Relaxed structures from a DFT study of Ga on As's site at the As core of the 30° Shockley partial in GaAs (F-43m)

They can include metastable forms and reference structures, such as a clean host or a free molecule. Learned potentials proposed many of the starting structures, and made any amorphous part.

The defect in the dipole's cell (As287Ga289), relaxed in r2SCAN:
576
Lattice="21.4436 -19.6645 0.9696 20.3312 19.6645 -0.8532 0 0 16.0337" pbc="T T T"
As 12.493 9.399 -0.347
Ga 28.723 10.229 -0.297
As 17.198 6.133 -0.174
As 24.153 6.124 -0.153
Ga 26.458 6.939 -0.209
As 19.489 9.394 -0.163
As 26.427 9.391 -0.217
Ga 14.828 10.211 -0.226
Ga 21.805 10.206 -0.162
As 14.853 12.672 -0.202
Ga 24.11 13.474 -0.165
As 21.918 2.852 -0.067
Ga 17.27 3.683 -0.111
Ga 24.221 3.671 -0.096
Ga 19.518 6.941 -0.147
As 21.802 12.659 -0.13
Ga 17.185 13.485 -0.133
As 17.247 15.941 -0.05
As 24.126 15.926 -0.093
Ga 19.577 16.775 -0.027
As 12.979 -0.455 0.128
Ga 15.222 0.415 0.052
Ga 22.029 0.399 0.051
Ga 26.863 -2.862 0.244
Ga 12.993 -2.914 0.275
As 29.294 -6.957 0.417
As 31.64 -3.595 0.4
Ga 10.732 -6.305 0.455
Ga 31.621 -6.08 0.505
As 10.763 -3.897 0.45
As 8.392 -7.001 0.579
Ga 6.093 -2.934 0.67
As 6.109 -0.469 0.763
Ga 33.996 -2.812 0.862
Ga 3.871 0.409 0.935
As 41.216 -0.426 1.092
Ga 38.927 0.409 1.155
As 4.114 2.85 1.191
As 34.157 -0.369 1.276
Ga 6.463 3.496 1.302
As 6.659 6.015 1.449
Ga 34.483 3.747 1.502
As 34.523 6.19 1.531
Ga 8.997 6.872 1.612
Ga 11.323 10.234 1.635
As 9.591 -0.617 1.667
As 11.442 2.826 1.737
As 32.185 2.994 1.671
As 13.692 6.129 1.741
Ga 29.907 7 1.666
As 29.89 9.441 1.685
Ga 13.757 3.673 1.812
Ga 27.68 3.679 1.848
As 27.622 6.136 1.786
Ga 16.02 6.946 1.816
As 16.003 9.402 1.792
As 22.964 9.393 1.838
Ga 18.328 10.214 1.84
Ga 25.273 10.208 1.796
As 25.265 12.662 1.821
As 18.441 2.859 1.918
As 25.384 2.855 1.912
Ga 20.752 3.673 1.925
As 20.684 6.126 1.865
Ga 22.996 6.939 1.852
As 18.34 12.67 1.873
Ga 20.66 13.489 1.887
Ga 23.022 16.777 1.949
As 30.041 -0.413 1.956
Ga 11.765 0.409 2.05
Ga 25.522 0.401 2.012
As 20.707 15.944 1.968
As 16.28 -0.412 2.115
As 23.222 -0.422 2.053
Ga 18.579 0.41 2.074
As 18.716 -16.791 2.206
Ga 21.024 -15.958 2.175
As 21.045 -3.686 2.195
Ga 16.41 -2.865 2.215
Ga 23.357 -2.873 2.198
As 21.098 -13.503 2.254
Ga 16.494 -12.668 2.31
Ga 23.418 -12.687 2.273
As 16.5 -10.219 2.332
As 23.447 -10.231 2.298
Ga 18.808 -9.405 2.293
Ga 25.775 -9.424 2.349
As 18.789 -6.952 2.274
As 25.769 -6.966 2.316
Ga 14.157 -6.154 2.345
Ga 21.101 -6.138 2.263
As 14.118 -3.701 2.298
As 28.053 -3.686 2.291
Ga 30.372 -2.826 2.325
Ga 28.094 -6.143 2.389
Ga 9.56 -2.994 2.372
Ga 32.167 0.654 2.375
As 30.446 -10.3 2.51
Ga 11.876 -9.437 2.459
As 11.862 -6.994 2.483
As 32.789 -6.949 2.545
Ga 7.505 0.511 2.498
Ga 7.235 -6.189 2.598
As 7.255 -3.738 2.635
Ga 35.131 -6.157 2.761
As 35.186 -3.698 2.843
Ga 37.542 -2.893 2.934
As 2.831 -0.425 2.97
Ga 0.544 0.419 3.027
As 37.784 -0.439 3.142
Ga 35.502 0.364 3.24
Ga 7.847 2.805 3.422
As 35.608 2.854 3.457
As 10.182 6.009 3.637
Ga 33.377 6.991 3.556
Ga 10.191 3.471 3.748
Ga 31.081 3.848 3.686
As 31.048 6.264 3.674
Ga 12.488 6.92 3.723
As 12.497 9.398 3.665
Ga 28.736 10.232 3.708
As 28.84 2.86 3.84
As 17.198 6.129 3.835
Ga 26.466 6.952 3.795
As 19.497 9.4 3.845
As 26.433 9.405 3.789
Ga 14.828 10.219 3.784
Ga 21.815 10.221 3.847
As 14.847 12.682 3.809
Ga 24.144 13.509 3.842
As 14.942 2.859 3.862
As 21.922 2.854 3.938
Ga 17.265 3.674 3.904
Ga 24.223 3.672 3.91
As 24.162 6.127 3.853
Ga 19.519 6.944 3.862
As 21.828 12.681 3.877
Ga 17.179 13.489 3.88
As 24.206 15.978 3.913
Ga 22.065 0.403 4.047
Ga 28.914 0.378 3.981
As 17.232 15.944 3.97
Ga 19.559 16.777 3.987
As 19.77 -0.417 4.068
As 26.629 -0.425 4.06
Ga 15.055 0.414 4.087
As 22.155 -16.784 4.176
Ga 17.568 -15.964 4.229
Ga 24.475 -15.952 4.208
As 17.579 -3.688 4.216
As 24.533 -3.696 4.226
Ga 19.881 -2.868 4.189
As 12.727 -0.43 4.182
As 17.634 -13.505 4.297
As 24.577 -13.498 4.278
Ga 19.943 -12.683 4.267
As 19.963 -10.227 4.294
Ga 15.349 -9.41 4.347
Ga 22.279 -9.412 4.297
As 15.328 -6.962 4.334
As 22.265 -6.957 4.277
Ga 17.632 -6.14 4.279
Ga 24.587 -6.15 4.304
Ga 12.942 -2.875 4.288
Ga 26.85 -2.87 4.259
Ga 26.918 -12.7 4.359
As 13.049 -10.238 4.43
As 26.952 -10.234 4.362
As 29.299 -6.943 4.419
As 31.658 -3.589 4.403
Ga 29.288 -9.418 4.476
Ga 10.672 -6.129 4.47
Ga 31.629 -6.073 4.508
As 10.635 -3.647 4.473
As 8.385 -6.98 4.586
Ga 6.192 -2.819 4.666
As 6.454 -0.302 4.727
Ga 34.038 -2.848 4.854
Ga 4.097 0.456 4.923
Ga 32.253 0.65 4.858
As 41.148 -0.423 5.121
Ga 38.859 0.415 5.197
As 4.215 2.906 5.226
Ga 6.553 3.786 5.245
As 34.376 -0.433 5.272
As 6.626 6.21 5.434
Ga 34.505 3.753 5.481
As 34.532 6.193 5.539
As 32.224 2.976 5.634
Ga 8.998 6.928 5.569
Ga 11.331 10.257 5.636
Ga 29.902 7.01 5.703
As 29.889 9.449 5.703
As 11.474 2.792 5.792
Ga 27.671 3.684 5.826
As 13.694 6.119 5.754
As 27.617 6.141 5.794
Ga 16.02 6.943 5.825
As 16.005 9.4 5.797
As 22.965 9.394 5.846
Ga 18.331 10.214 5.846
Ga 25.273 10.208 5.804
As 25.262 12.662 5.836
As 30.244 -0.353 5.949
As 18.448 2.86 5.926
As 25.377 2.855 5.92
Ga 13.782 3.66 5.858
Ga 20.757 3.673 5.932
As 20.688 6.126 5.872
Ga 22.998 6.94 5.857
As 18.348 12.67 5.876
Ga 20.668 13.494 5.889
Ga 23.039 16.797 5.932
Ga 18.597 0.41 6.045
As 20.724 15.95 5.963
As 16.305 -0.419 6.06
As 23.196 -0.425 6.079
Ga 25.485 0.401 6.05
As 18.701 -16.787 6.221
Ga 21.012 -15.953 6.192
As 21.042 -3.688 6.209
Ga 16.413 -2.87 6.208
Ga 23.354 -2.875 6.21
As 21.095 -13.499 6.265
Ga 16.5 -12.666 6.316
Ga 23.415 -12.675 6.281
As 16.503 -10.216 6.344
As 23.447 -10.22 6.307
Ga 18.811 -9.404 6.304
As 18.788 -6.952 6.288
As 25.777 -6.953 6.323
Ga 14.162 -6.157 6.338
Ga 21.1 -6.14 6.275
As 14.12 -3.705 6.274
As 28.076 -3.664 6.295
Ga 30.401 -2.787 6.323
Ga 11.657 0.387 6.277
Ga 11.876 -9.438 6.431
Ga 25.777 -9.413 6.357
As 11.865 -6.996 6.421
Ga 28.106 -6.126 6.394
As 30.456 -10.26 6.507
As 32.791 -6.932 6.554
Ga 7.225 -6.18 6.603
Ga 9.53 -2.982 6.601
As 7.224 -3.725 6.67
Ga 35.131 -6.147 6.78
As 35.174 -3.688 6.879
As 2.875 -0.4 6.895
Ga 7.364 0.488 6.907
Ga 37.524 -2.878 6.955
Ga 0.578 0.427 6.982
As 9.523 -0.588 7.233
As 37.701 -0.418 7.197
Ga 35.406 0.443 7.331
As 7.756 2.897 7.276
As 35.591 2.901 7.478
As 10.161 6.088 7.626
Ga 33.37 6.996 7.561
Ga 10.155 3.61 7.656
Ga 31.082 3.73 7.67
As 31.067 6.184 7.67
Ga 12.495 6.935 7.724
As 12.498 9.409 7.668
Ga 28.721 10.239 7.713
As 28.812 2.885 7.837
As 17.206 6.136 7.844
Ga 26.459 6.941 7.806
As 26.428 9.395 7.798
Ga 14.832 10.217 7.79
As 14.857 12.677 7.814
Ga 29 0.439 7.913
As 14.984 2.854 7.886
Ga 17.287 3.686 7.919
Ga 24.222 3.671 7.92
As 24.154 6.125 7.863
Ga 19.524 6.946 7.87
As 19.494 9.399 7.854
Ga 21.809 10.213 7.855
As 21.809 12.668 7.887
Ga 17.189 13.489 7.882
Ga 24.117 13.49 7.853
As 24.142 15.945 7.923
As 26.701 -0.412 8.036
As 21.919 2.851 7.951
As 17.252 15.945 7.966
Ga 19.582 16.78 7.987
As 19.729 -0.416 8.085
Ga 15.229 0.413 8.076
Ga 22.031 0.398 8.067
As 22.167 -16.779 8.18
Ga 17.568 -15.958 8.247
Ga 24.489 -15.939 8.198
As 17.564 -3.685 8.226
As 24.544 -3.688 8.233
Ga 19.869 -2.867 8.198
As 12.985 -0.461 8.162
As 17.633 -13.5 8.309
As 24.576 -13.486 8.287
Ga 19.944 -12.681 8.279
As 19.967 -10.225 8.304
Ga 22.283 -9.408 8.309
As 15.314 -6.958 8.344
As 22.272 -6.954 8.286
Ga 17.621 -6.138 8.289
Ga 24.594 -6.143 8.312
Ga 12.996 -2.918 8.298
Ga 26.863 -2.861 8.26
Ga 26.902 -12.654 8.388
As 13.028 -10.219 8.436
As 26.944 -10.202 8.39
Ga 15.337 -9.41 8.355
As 29.296 -6.937 8.43
As 31.642 -3.586 8.416
Ga 29.287 -9.41 8.483
Ga 10.73 -6.295 8.469
Ga 31.624 -6.068 8.52
As 10.759 -3.885 8.469
As 8.389 -6.987 8.585
Ga 6.103 -2.876 8.704
As 6.145 -0.401 8.829
Ga 33.997 -2.808 8.878
Ga 3.903 0.456 8.967
As 41.221 -0.421 9.105
Ga 38.929 0.412 9.171
As 4.217 2.896 9.219
As 34.156 -0.365 9.292
Ga 6.584 3.698 9.291
As 6.636 6.153 9.417
Ga 34.481 3.749 9.518
As 34.522 6.191 9.547
Ga 8.986 6.931 9.593
Ga 11.331 10.253 9.645
As 11.434 2.813 9.723
As 32.183 2.996 9.688
Ga 29.906 7.001 9.679
As 29.889 9.442 9.694
As 9.585 -0.614 9.76
Ga 13.752 3.675 9.832
As 13.695 6.131 9.754
As 27.622 6.136 9.802
Ga 16.023 6.946 9.832
As 16.003 9.403 9.808
Ga 25.272 10.206 9.812
As 25.264 12.658 9.837
As 18.45 2.857 9.944
As 25.384 2.854 9.928
Ga 20.758 3.672 9.946
Ga 27.68 3.679 9.864
As 20.686 6.125 9.883
Ga 22.996 6.939 9.869
As 22.964 9.392 9.855
Ga 18.328 10.214 9.856
As 18.34 12.67 9.889
Ga 20.659 13.489 9.902
As 30.04 -0.41 9.973
Ga 25.523 0.4 10.029
As 20.709 15.944 9.983
Ga 23.024 16.777 9.957
As 16.291 -0.417 10.134
As 23.224 -0.424 10.07
Ga 11.771 0.398 10.086
Ga 18.587 0.408 10.092
As 18.715 -16.789 10.227
Ga 21.024 -15.955 10.199
As 21.046 -3.687 10.212
Ga 16.416 -2.869 10.233
Ga 23.36 -2.876 10.217
As 21.097 -13.5 10.275
Ga 16.494 -12.668 10.327
Ga 23.415 -12.678 10.293
As 16.501 -10.218 10.348
As 23.446 -10.223 10.321
Ga 18.81 -9.405 10.31
As 18.79 -6.953 10.291
As 25.766 -6.949 10.342
Ga 21.103 -6.139 10.281
As 14.124 -3.708 10.315
As 28.053 -3.681 10.309
Ga 30.373 -2.822 10.342
Ga 25.768 -9.401 10.379
Ga 14.16 -6.16 10.361
Ga 28.095 -6.137 10.407
Ga 9.558 -3.004 10.399
Ga 32.166 0.656 10.391
As 30.451 -10.258 10.518
Ga 11.876 -9.44 10.471
As 11.864 -6.998 10.492
As 32.794 -6.935 10.56
Ga 7.234 -6.193 10.61
As 7.25 -3.748 10.652
Ga 7.494 0.422 10.727
Ga 35.135 -6.15 10.776
As 35.188 -3.693 10.859
Ga 37.543 -2.891 10.949
As 2.829 -0.422 10.971
Ga 0.543 0.421 11.041
As 37.782 -0.437 11.155
Ga 35.5 0.366 11.255
As 7.8 2.825 11.287
As 35.604 2.856 11.473
As 10.165 6.069 11.632
Ga 33.375 6.991 11.572
Ga 10.177 3.584 11.652
Ga 31.079 3.85 11.702
As 31.046 6.266 11.689
Ga 12.495 6.928 11.732
As 12.495 9.403 11.678
Ga 28.737 10.224 11.721
Ga 26.465 6.949 11.812
As 26.432 9.401 11.805
Ga 14.827 10.218 11.8
As 14.845 12.681 11.825
As 14.932 2.853 11.879
As 28.839 2.861 11.857
Ga 17.259 3.672 11.923
Ga 24.226 3.671 11.928
As 17.194 6.125 11.852
As 24.162 6.125 11.87
Ga 19.515 6.938 11.879
As 19.491 9.393 11.862
Ga 21.807 10.21 11.863
As 21.815 12.666 11.894
Ga 17.176 13.487 11.896
Ga 24.129 13.486 11.86
As 24.178 15.944 11.928
Ga 28.913 0.379 11.999
As 21.927 2.852 11.958
As 17.228 15.942 11.986
Ga 19.555 16.772 12
As 19.775 -0.419 12.086
As 26.628 -0.425 12.079
Ga 15.068 0.409 12.103
Ga 22.068 0.401 12.064
As 22.176 -16.782 12.189
Ga 17.562 -15.962 12.245
Ga 24.508 -15.952 12.201
As 17.582 -3.691 12.234
As 24.533 -3.696 12.25
Ga 19.884 -2.87 12.206
As 12.746 -0.439 12.2
As 17.633 -13.504 12.315
As 24.58 -13.498 12.298
Ga 19.942 -12.681 12.286
As 19.962 -10.225 12.314
Ga 22.279 -9.41 12.319
As 22.266 -6.956 12.298
Ga 17.632 -6.142 12.296
Ga 24.588 -6.15 12.333
Ga 12.947 -2.888 12.305
Ga 26.851 -2.87 12.279
Ga 26.914 -12.69 12.381
As 13.047 -10.238 12.445
As 26.952 -10.229 12.391
Ga 15.348 -9.412 12.364
As 15.329 -6.965 12.351
As 29.299 -6.938 12.439
As 31.659 -3.587 12.421
Ga 29.288 -9.412 12.496
Ga 10.675 -6.148 12.483
Ga 31.63 -6.07 12.526
As 10.644 -3.672 12.484
As 8.386 -6.994 12.596
Ga 6.166 -2.905 12.705
As 6.403 -0.442 12.783
Ga 34.038 -2.847 12.871
Ga 4.079 0.411 12.937
Ga 32.252 0.65 12.875
As 41.139 -0.427 13.129
Ga 38.853 0.414 13.211
As 4.241 2.865 13.22
As 34.376 -0.432 13.288
Ga 6.592 3.662 13.294
As 6.651 6.121 13.415
Ga 34.502 3.753 13.499
As 34.529 6.194 13.556
Ga 8.992 6.918 13.602
As 32.221 2.976 13.651
Ga 29.901 7.009 13.721
As 29.888 9.446 13.72
Ga 11.329 10.249 13.655
As 11.384 2.785 13.76
Ga 27.671 3.684 13.844
As 13.679 6.111 13.767
As 27.617 6.141 13.811
Ga 16.011 6.934 13.84
As 15.997 9.392 13.814
Ga 25.269 10.196 13.821
As 18.447 2.857 13.941
As 25.378 2.855 13.939
Ga 13.726 3.648 13.85
Ga 20.756 3.671 13.948
As 20.684 6.123 13.889
Ga 22.996 6.934 13.874
As 22.96 9.386 13.863
Ga 18.323 10.205 13.863
As 25.256 12.645 13.852
As 18.339 12.661 13.893
Ga 20.658 13.482 13.906
Ga 23.021 16.77 13.948
As 30.243 -0.355 13.967
As 20.707 15.937 13.98
As 16.311 -0.421 14.077
As 23.196 -0.423 14.099
Ga 18.601 0.408 14.062
Ga 25.485 0.401 14.069
As 18.698 -16.788 14.232
Ga 21.01 -15.955 14.196
As 21.042 -3.687 14.228
Ga 16.415 -2.872 14.225
Ga 23.353 -2.873 14.23
As 21.096 -13.501 14.282
Ga 16.498 -12.665 14.334
Ga 23.418 -12.679 14.299
As 23.45 -10.225 14.328
Ga 18.808 -9.403 14.322
As 18.787 -6.952 14.307
Ga 21.098 -6.139 14.294
As 14.124 -3.71 14.292
As 28.076 -3.668 14.315
Ga 30.401 -2.789 14.341
Ga 11.644 0.379 14.266
As 16.5 -10.216 14.362
Ga 11.876 -9.443 14.449
Ga 25.784 -9.434 14.392
As 11.866 -7.003 14.439
As 25.781 -6.967 14.353
Ga 14.163 -6.161 14.355
Ga 28.107 -6.133 14.417
As 30.452 -10.27 14.526
As 32.788 -6.939 14.572
Ga 7.229 -6.223 14.625
Ga 9.533 -3.029 14.602
As 7.231 -3.787 14.69
Ga 35.128 -6.151 14.797
As 35.172 -3.691 14.896
As 2.843 -0.43 14.901
Ga 7.362 0.412 14.897
Ga 37.522 -2.88 14.971
Ga 0.558 0.415 14.993
As 9.534 -0.637 15.195
As 37.7 -0.42 15.214
Ga 35.405 0.442 15.348
As 7.754 2.82 15.332
As 35.591 2.9 15.494
As 10.156 6.067 15.649
Ga 33.368 6.996 15.58
Ga 10.158 3.587 15.7
Ga 31.082 3.73 15.689
As 31.067 6.184 15.689
Ga 12.49 6.925 15.745
Ga 29 0.438 15.931
As 14.96 2.853 15.88
As 28.812 2.884 15.855
As 19.727 -0.415 16.104
As 26.701 -0.413 16.054
As 22.157 -16.791 16.179
Ga 24.475 -15.961 16.172
As 17.563 -3.684 16.245
Ga 19.867 -2.866 16.216
Ga 17.568 -15.959 16.261
As 17.632 -13.502 16.325
As 24.582 -13.513 16.301
Ga 19.943 -12.682 16.294
As 19.965 -10.226 16.321
Ga 22.282 -9.41 16.326
As 22.272 -6.955 16.303
Ga 17.619 -6.137 16.307
Ga 24.593 -6.145 16.331
As 24.543 -3.689 16.251
Ga 26.935 -12.765 16.407
As 26.961 -10.279 16.414
Ga 15.335 -9.409 16.374
As 15.312 -6.958 16.363
As 13.026 -10.219 16.456
Ga 29.288 -9.437 16.512
